Relaxed surfaces of ScZrAgGa (F-43m)

Miller indices refer to the conventional cell with roughly a = 6.7 Å. A slab's termination, or an adsorbate's site, needn't be the most stable one. Unless it was free, the lattice is the bulk crystal's, which may come from another functional.

A (110) slab (5 Ag, 5 Ga, 5 Sc and 5 Zr atoms, net moment 6.6 μB), relaxed in r2SCAN:
20
Lattice="4.7943 0 0 0 6.7801 0 0 0 24.5885" pbc="T T F"
Ga 0 3.293 7.387
Ag 0 0.163 7.544
Sc 2.397 5.018 7.459
Zr 2.397 1.825 7.678
Zr 0 5.048 9.734
Ga 2.397 6.73 9.874
Sc 0 1.658 10.001
Ag 2.397 3.455 10.045
Zr 2.397 1.636 12.294
Ga 0 3.474 12.294
Sc 2.397 5.12 12.294
Ag 0 6.582 12.294
Ag 2.397 3.455 14.544
Sc 0 1.658 14.587
Ga 2.397 6.73 14.714
Zr 0 5.048 14.854
Zr 2.397 1.825 16.911
Ag 0 0.163 17.044
Sc 2.397 5.018 17.129
Ga 0 3.293 17.201

A (111) slab (3 Ag, 3 Ga, 3 Sc and 3 Zr atoms, net moment 3.7 μB), relaxed in r2SCAN with the first 4 atoms held:
12
Lattice="4.7943 0 0 -2.3971 4.152 0 0 0 25.7649" pbc="T T F"
Sc 2.397 1.384 11.415
Ga 0 0 12.393
Zr 0 2.768 13.372
Ag 2.397 1.384 14.35
Sc 0 2.768 7.666
Ga 2.397 1.384 8.382
Zr 0 0 9.366
Ag 0 2.768 10.516
Sc 0 0 15.319
Ga 0 2.768 16.501
Zr 2.397 1.384 17.203
Ag 0 0 18.058

A (331) slab (7 Ag, 7 Ga, 7 Sc and 7 Zr atoms, net moment 8.8 μB), relaxed in r2SCAN with the first 10 atoms held:
28
Lattice="4.7943 0 0 2.3971 10.4489 0 0 0 25.4994" pbc="T T F"
Ga 4.794 4.4 11
Zr 2.397 2.75 11.389
Ag 4.794 1.1 11.778
Sc 4.794 9.899 12.166
Ga 2.397 8.249 12.555
Zr 4.794 6.599 12.944
Ag 2.397 4.949 13.333
Sc 4.794 3.3 13.722
Ga 2.397 1.65 14.111
Zr 0 0 14.5
Sc 4.794 8.745 7.665
Ga 2.397 7.112 7.847
Zr 4.794 5.65 8.381
Ag 2.397 3.938 8.724
Sc 4.794 2.19 9.036
Ga 2.397 0.593 9.368
Zr 2.397 9.398 9.735
Ag 4.794 7.777 10.347
Sc 2.397 6.069 10.636
Ag 4.794 8.859 14.768
Sc 2.397 7.119 15.224
Ga 4.794 5.395 15.802
Zr 2.397 3.822 16.05
Ag 4.794 2.175 16.376
Sc 2.397 0.494 16.876
Ga 2.397 9.341 17.302
Zr 4.794 7.784 17.385
Ag 2.397 6.172 17.783

A (100) slab (3 Ag, 3 Ga, 3 Sc and 3 Zr atoms, net moment 4.4 μB), relaxed in r2SCAN with the first 4 atoms held:
12
Lattice="4.7943 0 0 0 4.7943 0 0 0 23.4752" pbc="T T F"
Sc 2.397 0 10.89
Zr 0 2.397 10.89
Ga 0 0 12.585
Ag 2.397 2.397 12.585
Sc 0 2.397 7.536
Zr 2.397 0 7.608
Ag 0 0 9.185
Ga 2.397 2.397 9.167
Zr 2.397 0 14.347
Sc 0 2.397 14.34
Ga 2.397 2.397 15.782
Ag 0 0 16.01

A (211) slab (8 Ag, 8 Ga, 8 Sc and 8 Zr atoms, net moment 10 μB), relaxed in r2SCAN with the first 16 atoms held:
32
Lattice="4.7943 0 0 0 11.7435 0 0 0 24.6879" pbc="T T F"
Ga 0 1.957 10.268
Zr 0 4.893 10.268
Ag 0 7.829 10.268
Sc 0 10.765 10.268
Zr 2.397 0.979 11.652
Ag 2.397 3.915 11.652
Sc 2.397 6.85 11.652
Ga 2.397 9.786 11.652
Ag 0 0 13.036
Sc 0 2.936 13.036
Ga 0 5.872 13.036
Zr 0 8.808 13.036
Ga 2.397 1.957 14.42
Zr 2.397 4.893 14.42
Ag 2.397 7.829 14.42
Sc 2.397 10.765 14.42
Ag 0 3.889 7.629
Sc 0 6.847 7.57
Ga 0 9.685 7.664
Zr 0 0.895 7.755
Ag 2.397 11.388 8.516
Sc 2.397 2.798 8.845
Ga 2.397 5.728 8.758
Zr 2.397 8.608 8.804
Zr 0 1.16 15.832
Sc 0 7.089 15.893
Ga 0 9.995 15.982
Ag 0 4.301 16.153
Ag 2.397 0.048 17.049
Sc 2.397 3.025 17.025
Ga 2.397 6.038 16.976
Zr 2.397 8.862 17.057
